Relaxed structures from a DFT study of Pd on Si's site paired with one Si vacancy in Pd2Si (P-62m)

They can include metastable forms and reference structures, such as a clean host or a free molecule. Learned potentials proposed many of the starting structures, and made any amorphous part.

A periodic cell (Pd145Si70), relaxed in r2SCAN:
215
Lattice="6.4714 -11.2088 0 -6.4714 -11.2088 0 0 0 -21.0072" pbc="T T T"
Si 3.232 -13.084 -20.962
Pd 0.822 -12.702 -20.964
Pd 4.775 -11.228 -20.973
Si 3.269 -9.331 -21
Pd -2.364 -4.131 -20.991
Si -3.236 -9.354 -20.72
Pd 1.811 -18.952 -19.351
Pd -1.162 -20.185 -19.32
Si -3.25 -16.766 -19.269
Pd -0.693 -16.674 -19.281
Pd 1.979 -14.613 -19.266
Pd -3.871 -11.416 -19.263
Si -6.375 -11.229 -19.257
Si -0.077 -11.174 -19.251
Pd 2.534 -11.169 -19.306
Pd -1.185 -8.93 -19.34
Pd 1.986 -7.822 -19.337
Si -3.251 -5.652 -19.268
Pd -0.715 -5.71 -19.279
Pd -1.188 -2.255 -19.253
Pd -1.392 -13.333 -19.206
Pd 1.89 -3.428 -19.249
Pd -2.343 -18.294 -17.617
Si 3.259 -13.081 -17.607
Pd 0.901 -12.662 -17.569
Pd 4.763 -11.188 -17.614
Pd -5.525 -9.743 -17.551
Pd 0.861 -9.69 -17.576
Si 3.252 -9.319 -17.605
Si -0.11 -7.492 -17.564
Si 0.054 -18.732 -17.547
Pd 1.512 -16.802 -17.539
Pd -2.414 -15.309 -17.461
Si -0.017 -14.92 -17.544
Pd -2.511 -7.181 -17.54
Pd 1.499 -5.702 -17.532
Pd -2.364 -4.153 -17.533
Si 0.011 -3.782 -17.506
Pd 0.857 -1.497 -17.454
Pd -1.716 -11.065 -17.438
Si -3.21 -12.983 -17.261
Pd -0.664 -16.98 -15.794
Pd 1.959 -14.609 -15.81
Pd -1.139 -13.422 -15.835
Pd 5.034 -13.339 -15.826
Si 6.435 -11.153 -15.813
Pd -3.976 -11.145 -15.758
Si 0.058 -11.13 -15.809
Pd 2.577 -11.102 -15.819
Pd 5.181 -8.994 -15.825
Pd 2.1 -7.917 -15.784
Si -3.256 -5.655 -15.788
Pd -0.727 -5.702 -15.781
Si 3.245 -5.702 -15.801
Pd 1.834 -3.515 -15.798
Pd 1.825 -18.952 -15.712
Pd -1.076 -8.812 -15.722
Si -3.256 -9.349 -14.275
Si -0.021 -14.911 -14.166
Pd -2.345 -15.493 -14.097
Pd 0.91 -12.644 -14.084
Pd -1.584 -11.071 -14.089
Pd 1.532 -5.703 -14.061
Pd -2.361 -4.126 -14.058
Si 0.002 -3.77 -14.147
Pd 0.674 -1.464 -14.073
Pd 0.784 -20.914 -14.033
Si 0.008 -18.643 -13.955
Pd -2.357 -18.323 -13.96
Pd 1.51 -16.73 -13.985
Si 3.255 -13.076 -14.04
Pd 4.736 -11.178 -14.006
Si 3.256 -9.334 -13.967
Pd -2.441 -7.109 -13.97
Pd 0.917 -9.723 -13.942
Si -0.033 -7.492 -13.914
Pd -3.229 -13.075 -13.848
Si 3.231 -16.767 -12.256
Pd 2.047 -14.518 -12.255
Pd -0.941 -13.615 -12.269
Si 0.015 -11.253 -12.252
Si -6.46 -11.201 -12.255
Pd -3.886 -10.794 -12.287
Pd -0.687 -5.591 -12.277
Si 3.213 -5.582 -12.251
Pd 1.631 -3.582 -12.276
Pd 1.861 -18.966 -12.24
Pd -0.694 -16.795 -12.2
Pd 5.129 -13.39 -12.221
Pd 2.569 -11.289 -12.214
Pd -1.238 -8.99 -12.203
Pd 5.18 -9.015 -12.204
Pd 1.978 -7.809 -12.209
Si -3.239 -13.058 -11.524
Pd -5.471 -12.661 -10.562
Pd -1.756 -11.349 -10.553
Pd 0.823 -20.905 -10.469
Si 0 -18.636 -10.471
Pd -2.377 -18.271 -10.48
Pd 1.532 -16.762 -10.487
Pd -2.494 -15.199 -10.542
Pd 4.781 -11.214 -10.459
Pd 0.869 -9.747 -10.491
Si -3.225 -9.337 -10.467
Si 3.248 -9.341 -10.497
Si -0.025 -7.503 -10.477
Pd -2.399 -7.075 -10.522
Pd 1.502 -5.652 -10.465
Pd -2.36 -4.131 -10.47
Si 0.003 -3.719 -10.453
Si -0.022 -14.939 -10.437
Si 3.269 -13.084 -10.436
Pd 0.893 -12.683 -10.439
Pd 1.95 -19 -8.751
Si -3.258 -16.767 -8.76
Pd -0.729 -16.69 -8.783
Si -6.413 -11.22 -8.756
Si -0.03 -11.23 -8.756
Pd -1.345 -9.074 -8.805
Pd -1.144 -2.233 -8.765
Pd -1.278 -20.199 -8.742
Pd 1.999 -14.588 -8.708
Pd -1.168 -13.495 -8.696
Pd 2.556 -11.193 -8.727
Pd -3.9 -11.053 -8.718
Pd 1.98 -7.827 -8.746
Pd -0.693 -5.657 -8.724
Si -3.23 -5.609 -8.734
Pd 1.805 -3.458 -8.703
Si -3.228 -13.067 -7.172
Pd 0.83 -20.907 -6.983
Si -0.006 -18.664 -6.999
Pd -2.361 -18.271 -7.026
Pd 1.501 -16.802 -7.012
Pd -2.433 -15.312 -6.99
Si -0.02 -14.924 -6.952
Si 3.256 -13.074 -6.99
Pd -5.565 -12.657 -6.977
Pd 0.884 -12.666 -6.966
Pd -1.708 -11.227 -6.995
Pd 4.775 -11.217 -7.028
Pd 0.832 -9.711 -7.026
Si -3.248 -9.356 -6.956
Si 3.241 -9.331 -7.034
Si -0.018 -7.489 -6.992
Pd -2.396 -7.12 -7.003
Pd 1.52 -5.658 -6.97
Pd -2.346 -4.123 -7
Si 0.026 -3.738 -6.943
Si -0.006 -22.394 -5.252
Pd -0.701 -16.784 -5.257
Si 3.227 -16.824 -5.264
Pd 1.987 -14.605 -5.276
Pd -1.283 -13.407 -5.255
Pd 5.2 -13.399 -5.273
Si 0.007 -11.181 -5.252
Pd 2.564 -11.14 -5.27
Pd 5.167 -9.001 -5.258
Pd -0.702 -5.668 -5.252
Pd 1.933 -18.998 -5.241
Pd -3.918 -11.139 -5.224
Pd -1.272 -9.004 -5.237
Pd 2.035 -7.868 -5.249
Si 3.236 -5.625 -5.244
Pd 1.909 -3.435 -5.238
Si -3.248 -13.062 -3.554
Pd 0.84 -20.927 -3.484
Si 0.016 -18.663 -3.503
Pd -2.346 -18.289 -3.487
Pd 1.514 -16.765 -3.509
Pd -2.402 -15.313 -3.52
Si -0.017 -14.92 -3.522
Si 3.244 -13.077 -3.545
Pd 0.867 -12.689 -3.544
Pd -1.699 -11.205 -3.5
Pd 4.755 -11.204 -3.509
Pd 0.879 -9.732 -3.481
Si 3.25 -9.335 -3.478
Si -0.019 -7.497 -3.493
Pd -2.411 -7.098 -3.494
Pd 1.512 -5.651 -3.506
Pd -2.362 -4.125 -3.537
Si 0.007 -3.753 -3.515
Pd 0.835 -1.489 -3.53
Si -3.248 -9.351 -3.426
Pd 1.881 -18.97 -1.772
Si -3.234 -16.803 -1.761
Si 3.229 -16.78 -1.767
Pd -0.702 -16.733 -1.764
Pd 2.032 -14.533 -1.761
Pd -1.262 -13.412 -1.768
Pd 5.16 -13.415 -1.766
Pd -3.92 -11.297 -1.8
Si 0.02 -11.238 -1.761
Si 6.455 -11.231 -1.762
Pd -1.25 -8.986 -1.774
Pd -0.707 -5.616 -1.761
Pd 1.934 -3.417 -1.792
Pd 2.565 -11.301 -1.741
Pd 5.191 -9.022 -1.72
Pd 2.018 -7.825 -1.747
Si 0.02 -18.679 -0.069
Pd 0.882 -9.746 -0.058
Si -0.016 -7.485 -0.07
Pd -2.342 -18.26 0.001
Pd 1.511 -16.747 -0.048
Pd -2.422 -15.289 -0.013
Si -0.04 -14.916 -0.002
Si -3.244 -13.056 -0.033
Pd -1.718 -11.176 -0.04
Pd -5.55 -9.777 -0.036
Pd -2.435 -7.108 -0.043
Pd 1.513 -5.613 -0.026
Si 0.002 -3.758 -0.021
Pd 0.841 -1.512 -0.047

A periodic cell (Pd145Si70), relaxed in r2SCAN:
215
Lattice="6.4714 -11.2088 0 -6.4714 -11.2088 0 0 0 -21.0072" pbc="T T T"
Pd -2.354 -18.267 -20.98
Pd 1.501 -16.771 -20.999
Si 3.256 -13.072 -20.982
Pd 4.771 -11.214 -20.956
Pd 0.856 -9.724 -20.984
Si 3.247 -9.331 -20.964
Pd -2.347 -4.116 -20.992
Si -3.241 -13.06 -20.841
Pd -1.265 -20.19 -19.264
Pd 1.942 -18.995 -19.277
Si -3.257 -16.758 -19.254
Pd 2.001 -14.585 -19.278
Pd -1.181 -13.493 -19.306
Si -6.407 -11.218 -19.251
Pd 2.557 -11.191 -19.259
Pd -3.897 -11.046 -19.313
Pd 1.978 -7.822 -19.267
Pd -0.691 -5.656 -19.283
Si -3.233 -5.608 -19.272
Pd 1.811 -3.458 -19.307
Pd -0.73 -16.676 -19.229
Si -0.039 -11.227 -19.25
Pd -1.351 -9.079 -19.225
Pd -1.15 -2.23 -19.226
Si -0.025 -14.938 -17.565
Si 3.27 -13.082 -17.561
Pd 0.887 -12.678 -17.564
Si -3.224 -9.34 -17.553
Si 0.006 -3.722 -17.557
Pd 0.834 -20.905 -17.547
Si 0 -18.638 -17.544
Pd -2.38 -18.266 -17.537
Pd 1.528 -16.77 -17.522
Pd -2.495 -15.204 -17.458
Pd -5.461 -12.661 -17.453
Pd -1.764 -11.346 -17.462
Pd 4.786 -11.205 -17.541
Pd 0.857 -9.736 -17.523
Si 3.247 -9.335 -17.514
Si -0.028 -7.498 -17.539
Pd -2.403 -7.081 -17.502
Pd 1.506 -5.651 -17.544
Pd -2.358 -4.134 -17.528
Si -3.24 -13.062 -16.471
Pd -1.268 -20.201 -15.815
Pd 1.881 -18.972 -15.767
Pd -0.693 -16.813 -15.805
Si 3.229 -16.781 -15.757
Pd 2.031 -14.53 -15.758
Pd 5.144 -13.388 -15.79
Pd 2.563 -11.268 -15.804
Si -6.447 -11.203 -15.756
Si 0.004 -11.241 -15.762
Pd -1.25 -8.99 -15.803
Pd 1.983 -7.812 -15.8
Si 3.212 -5.591 -15.755
Pd -0.953 -13.608 -15.741
Pd -3.89 -10.803 -15.729
Pd -0.686 -5.62 -15.742
Pd 1.629 -3.581 -15.732
Si 0.011 -18.637 -14.068
Pd -3.241 -13.073 -14.14
Pd 0.913 -9.725 -14.062
Si 3.246 -9.334 -14.052
Si -0.034 -7.498 -14.099
Pd 0.787 -20.909 -13.984
Pd 1.513 -16.728 -14.019
Si 3.253 -13.069 -14.012
Pd 4.74 -11.156 -14.023
Pd -2.44 -7.105 -14.025
Pd 4.111 -7.125 -14.039
Pd 1.525 -5.705 -13.952
Pd -2.355 -4.132 -13.971
Pd -2.338 -15.492 -13.925
Si -0.012 -14.905 -13.854
Pd 0.904 -12.635 -13.944
Pd -1.592 -11.068 -13.921
Si -0.002 -3.77 -13.873
Pd 0.657 -1.467 -13.91
Si -3.256 -9.34 -13.77
Pd 1.815 -18.946 -12.293
Pd -3.987 -11.117 -12.254
Pd -1.072 -8.818 -12.286
Pd -1.241 -20.191 -12.155
Pd -0.673 -16.977 -12.22
Pd 1.985 -14.572 -12.223
Pd -1.132 -13.405 -12.168
Pd 4.955 -13.315 -12.201
Si 0.047 -11.143 -12.2
Pd 2.594 -11.13 -12.207
Si 6.423 -11.125 -12.198
Pd 2.08 -7.9 -12.224
Pd -0.739 -5.706 -12.207
Si 3.252 -5.696 -12.211
Si -3.247 -5.648 -12.218
Pd 1.845 -3.534 -12.222
Si -3.232 -13.019 -10.892
Pd 0.792 -1.518 -10.625
Si 0.025 -18.712 -10.517
Pd 1.52 -16.744 -10.507
Pd -2.413 -15.298 -10.532
Si -0.017 -14.902 -10.459
Pd -1.747 -11.041 -10.519
Pd 0.895 -9.731 -10.467
Si -0.062 -7.478 -10.514
Pd 1.514 -5.692 -10.474
Pd -2.365 -4.149 -10.466
Si 0 -3.796 -10.517
Pd -2.354 -18.296 -10.384
Si 3.263 -13.072 -10.379
Pd 0.91 -12.657 -10.434
Pd 4.769 -11.175 -10.384
Pd -5.448 -9.738 -10.378
Si 3.258 -9.321 -10.412
Pd -2.528 -7.228 -10.433
Pd -3.875 -11.705 -8.852
Pd -1.29 -13.374 -8.753
Pd 1.827 -3.446 -8.765
Pd -1.161 -20.202 -8.661
Pd 1.661 -18.819 -8.716
Si -3.252 -16.766 -8.728
Si 3.219 -16.835 -8.72
Pd -0.684 -16.668 -8.733
Pd 1.996 -14.591 -8.713
Si -6.387 -11.263 -8.731
Si -0.048 -11.184 -8.723
Pd 2.545 -11.174 -8.675
Si -3.29 -9.414 -8.746
Pd -1.014 -8.839 -8.724
Pd 1.977 -7.836 -8.68
Pd -0.72 -5.695 -8.722
Pd -1.189 -2.257 -8.737
Pd -5.333 -9.787 -7.068
Pd -2.341 -18.267 -6.998
Pd -2.43 -15.287 -6.983
Si -0.047 -14.911 -6.968
Si 3.241 -13.082 -6.981
Pd 0.833 -12.69 -6.986
Pd 4.788 -11.226 -7
Pd -1.828 -11.023 -7.044
Si 3.271 -9.326 -6.979
Pd -2.516 -7.222 -7.015
Pd 1.51 -5.625 -6.966
Pd -2.357 -4.136 -6.984
Si 0.039 -18.713 -6.907
Pd 1.511 -16.748 -6.939
Si -3.211 -13.033 -6.922
Pd 0.866 -9.738 -6.937
Si -0.058 -7.477 -6.904
Si 0.011 -3.764 -6.947
Pd 0.861 -1.505 -6.942
Pd -1.141 -20.201 -5.316
Pd -1.352 -13.319 -5.26
Si -6.404 -11.184 -5.269
Si -0.064 -11.181 -5.268
Pd 2.56 -11.215 -5.269
Pd -0.733 -5.719 -5.254
Si -3.24 -5.648 -5.255
Pd 1.82 -18.956 -5.181
Si -3.235 -16.808 -5.237
Pd -0.701 -16.743 -5.227
Pd 1.999 -14.573 -5.242
Pd -1.19 -8.928 -5.175
Pd 2.008 -7.827 -5.24
Pd 1.928 -3.419 -5.193
Pd -1.257 -2.219 -5.24
Pd -3.9 -11.377 -5.142
Si -3.246 -9.351 -3.681
Pd 4.769 -11.189 -3.551
Pd -2.338 -18.303 -3.525
Pd 1.518 -16.742 -3.472
Pd -2.394 -15.304 -3.49
Si -0.015 -14.907 -3.511
Si 3.247 -13.071 -3.535
Pd 0.86 -12.678 -3.526
Pd -1.695 -11.176 -3.458
Pd -5.607 -9.734 -3.474
Pd 0.896 -9.746 -3.492
Si 3.258 -9.34 -3.534
Pd -2.435 -7.106 -3.468
Pd 1.507 -5.655 -3.496
Pd -2.357 -4.133 -3.511
Si 0 -3.763 -3.489
Si 0.022 -18.664 -3.447
Si -3.251 -13.061 -3.382
Si -0.018 -7.502 -3.448
Pd 0.809 -1.499 -3.446
Pd -1.227 -13.427 -1.759
Pd -3.925 -11.19 -1.753
Si 3.242 -5.628 -1.763
Pd 1.907 -3.445 -1.767
Pd 1.901 -18.968 -1.736
Pd -0.705 -16.78 -1.747
Si 3.229 -16.789 -1.735
Pd 2.027 -14.552 -1.743
Pd 5.125 -13.376 -1.742
Si 0.042 -11.204 -1.747
Pd 2.586 -11.208 -1.746
Si 6.43 -11.199 -1.746
Pd -1.232 -8.986 -1.738
Pd 5.134 -9.024 -1.744
Pd 2.053 -7.869 -1.75
Pd -0.707 -5.632 -1.75
Si -3.245 -9.355 -0.084
Si 0.021 -3.741 -0.053
Pd 0.824 -20.91 -0.033
Si 0.001 -18.654 0.002
Pd -2.435 -15.302 -0.021
Si -0.021 -14.915 -0.041
Pd -5.592 -12.673 -0.026
Pd 0.888 -12.667 -0.007
Pd -1.699 -11.236 -0.023
Si -0.015 -7.495 -0.002
Pd -2.397 -7.111 -0.005
Pd 1.52 -5.66 -0.037

A periodic cell (Pd145Si70), relaxed in r2SCAN:
215
Lattice="6.4714 -11.2088 0 -6.4714 -11.2088 0 0 0 -21.0072" pbc="T T T"
Pd -2.359 -18.28 -20.989
Pd 1.506 -16.758 -21.004
Si 3.257 -13.074 -20.965
Pd 0.859 -9.736 -20.974
Si 3.246 -9.343 -20.964
Si -0.016 -7.506 -20.989
Pd -2.339 -4.111 -20.975
Pd 4.769 -11.224 -20.949
Si -3.247 -13.062 -20.819
Pd -3.9 -11.036 -19.358
Pd -1.257 -20.194 -19.259
Pd 1.927 -18.994 -19.307
Pd 2.008 -14.586 -19.259
Pd -1.192 -13.485 -19.325
Pd 1.998 -7.84 -19.258
Pd -0.702 -5.672 -19.273
Si -3.236 -5.606 -19.262
Pd 1.82 -3.457 -19.319
Si -3.241 -16.766 -19.245
Pd -0.734 -16.697 -19.246
Si -6.404 -11.23 -19.231
Si -0.065 -11.232 -19.232
Pd 2.559 -11.199 -19.23
Pd -1.353 -9.095 -19.239
Pd -1.141 -2.212 -19.183
Pd 0.86 -20.908 -17.558
Si 0.01 -18.649 -17.553
Si -0.059 -14.937 -17.596
Pd 0.865 -12.675 -17.563
Si -3.212 -9.38 -17.578
Pd 1.51 -5.666 -17.561
Si 0.039 -3.7 -17.592
Pd -2.358 -18.278 -17.515
Pd 1.51 -16.788 -17.534
Pd -2.516 -15.193 -17.485
Si 3.271 -13.087 -17.521
Pd -1.829 -11.391 -17.455
Pd 4.787 -11.187 -17.5
Pd 0.832 -9.724 -17.514
Si 3.241 -9.332 -17.519
Si -0.048 -7.503 -17.531
Pd -2.431 -7.127 -17.516
Pd -2.341 -4.146 -17.502
Pd -5.333 -12.625 -17.431
Pd -1.19 -20.156 -15.762
Pd -0.721 -16.719 -15.777
Pd 1.977 -14.578 -15.82
Pd -1.016 -13.575 -15.776
Si -3.291 -12.998 -15.751
Si -0.049 -11.23 -15.777
Pd 2.544 -11.241 -15.825
Si -6.387 -11.15 -15.768
Pd 1.995 -7.823 -15.787
Pd -0.685 -5.745 -15.767
Si -3.253 -5.648 -15.772
Si 3.219 -5.579 -15.779
Pd 1.661 -3.594 -15.784
Pd -1.161 -2.212 -15.84
Pd 1.825 -18.967 -15.734
Pd -1.291 -9.04 -15.746
Pd -3.876 -10.707 -15.647
Pd -2.528 -15.186 -14.066
Si 3.256 -13.092 -14.088
Pd -5.448 -12.675 -14.122
Pd 4.768 -11.239 -14.116
Pd 0.909 -9.757 -14.065
Si 3.262 -9.342 -14.122
Pd -2.355 -4.117 -14.117
Si -0.001 -18.617 -13.982
Pd -2.366 -18.265 -14.033
Pd 1.514 -16.721 -14.026
Si -0.063 -14.935 -13.986
Pd 0.894 -12.683 -14.033
Pd -1.748 -11.373 -13.981
Si -0.017 -7.512 -14.041
Pd -2.414 -7.115 -13.967
Pd 1.519 -5.67 -13.993
Si 0.024 -3.702 -13.984
Pd 0.79 -20.895 -13.874
Si -3.233 -9.394 -13.607
Pd 1.844 -18.879 -12.278
Si -3.248 -16.766 -12.282
Pd -0.74 -16.708 -12.292
Si 3.252 -16.717 -12.289
Pd 2.08 -14.513 -12.276
Si 0.046 -11.271 -12.3
Pd 2.593 -11.285 -12.292
Si 6.422 -11.288 -12.302
Pd 4.952 -9.1 -12.298
Pd -1.132 -9.009 -12.332
Pd 1.984 -7.841 -12.276
Pd -0.674 -5.436 -12.28
Pd -1.24 -2.223 -12.345
Pd -1.073 -13.596 -12.213
Pd -3.988 -11.297 -12.245
Pd 1.814 -3.467 -12.207
Si -3.257 -13.074 -10.729
Pd 0.656 -20.946 -10.591
Si -0.003 -18.642 -10.627
Pd -1.594 -11.345 -10.579
Pd 0.903 -9.779 -10.556
Si -0.012 -7.508 -10.646
Pd -2.339 -6.922 -10.575
Pd -2.356 -18.281 -10.528
Pd 1.524 -16.707 -10.548
Pd -2.441 -15.309 -10.475
Pd 4.11 -15.288 -10.46
Pd 4.739 -11.258 -10.476
Si 3.252 -9.345 -10.487
Pd 1.511 -5.685 -10.481
Pd 0.786 -1.504 -10.516
Si -0.035 -14.915 -10.4
Si 3.245 -13.079 -10.447
Pd 0.911 -12.688 -10.437
Pd -3.242 -9.34 -10.36
Si 0.01 -3.776 -10.432
Pd 1.628 -18.833 -8.768
Pd -0.688 -16.794 -8.758
Pd -3.891 -11.61 -8.771
Pd -0.954 -8.806 -8.759
Si 3.211 -16.823 -8.745
Pd 1.982 -14.601 -8.7
Pd -1.252 -13.423 -8.697
Si -6.448 -11.21 -8.744
Si 0.002 -11.172 -8.738
Pd 2.562 -11.146 -8.696
Pd 5.144 -9.025 -8.71
Pd 2.029 -7.883 -8.742
Pd -0.694 -5.6 -8.695
Si 3.227 -5.632 -8.743
Pd 1.88 -3.441 -8.733
Pd -1.268 -2.213 -8.684
Si -3.241 -9.351 -8.029
Pd -2.359 -18.28 -6.972
Pd 1.505 -16.762 -6.955
Pd -2.403 -15.332 -6.997
Si -0.029 -14.915 -6.961
Si 3.245 -13.078 -6.986
Pd 0.856 -12.677 -6.977
Pd 4.785 -11.208 -6.959
Pd -1.765 -11.067 -7.038
Pd -5.462 -9.752 -7.047
Pd -2.496 -7.21 -7.042
Pd 1.527 -5.643 -6.978
Pd -2.381 -4.148 -6.963
Si -0.001 -3.775 -6.955
Pd 0.833 -1.508 -6.953
Si 0.005 -18.691 -6.943
Si -3.225 -13.073 -6.946
Pd 0.886 -9.735 -6.936
Si 3.269 -9.332 -6.939
Si -0.026 -7.475 -6.935
Pd -1.151 -20.183 -5.274
Pd -1.352 -13.334 -5.274
Pd -0.731 -5.738 -5.271
Pd 1.81 -18.955 -5.192
Si -3.234 -16.806 -5.228
Pd -0.692 -16.758 -5.217
Pd 1.976 -14.591 -5.233
Pd -3.898 -11.367 -5.186
Si -6.408 -11.196 -5.249
Si -0.04 -11.186 -5.25
Pd 2.556 -11.222 -5.242
Pd -1.182 -8.92 -5.193
Pd 2 -7.828 -5.222
Si -3.258 -5.655 -5.246
Pd 1.941 -3.419 -5.223
Pd -1.266 -2.223 -5.236
Si -3.242 -9.354 -3.659
Pd -2.348 -18.297 -3.508
Pd 1.52 -16.753 -3.455
Pd -2.397 -15.303 -3.488
Si -0.016 -14.918 -3.491
Si 3.246 -13.082 -3.536
Pd 0.855 -12.689 -3.517
Pd -1.7 -11.177 -3.469
Pd 4.77 -11.199 -3.544
Pd -5.593 -9.741 -3.466
Pd 0.888 -9.746 -3.485
Si 3.255 -9.341 -3.518
Si -0.022 -7.499 -3.451
Pd -2.436 -7.112 -3.47
Pd 1.5 -5.642 -3.501
Pd -2.355 -4.146 -3.521
Si 0 -3.759 -3.494
Pd 0.823 -1.503 -3.459
Si 0.02 -18.672 -3.439
Si -3.247 -13.058 -3.409
Pd -1.232 -13.428 -1.755
Pd 5.124 -9.038 -1.751
Si 3.228 -5.624 -1.758
Pd 1.901 -3.445 -1.757
Pd 1.905 -18.968 -1.725
Pd -0.708 -16.781 -1.743
Si 3.241 -16.785 -1.729
Pd 2.053 -14.543 -1.743
Pd 5.132 -13.389 -1.748
Pd -3.926 -11.223 -1.74
Si 0.042 -11.209 -1.745
Pd 2.585 -11.207 -1.746
Si 6.428 -11.214 -1.747
Pd -1.227 -8.986 -1.734
Pd 2.025 -7.861 -1.749
Pd -0.706 -5.632 -1.746
Si -3.252 -9.353 -0.112
Pd 0.808 -20.915 -0.047
Si -0.001 -18.651 -0.004
Pd -2.435 -15.307 -0.024
Si -0.019 -14.911 -0.043
Pd -5.608 -12.679 -0.019
Pd 0.895 -12.667 0
Pd -1.696 -11.237 -0.035
Pd -2.395 -7.109 -0.003
Pd 1.517 -5.671 -0.021
Si 0.021 -3.749 -0.045
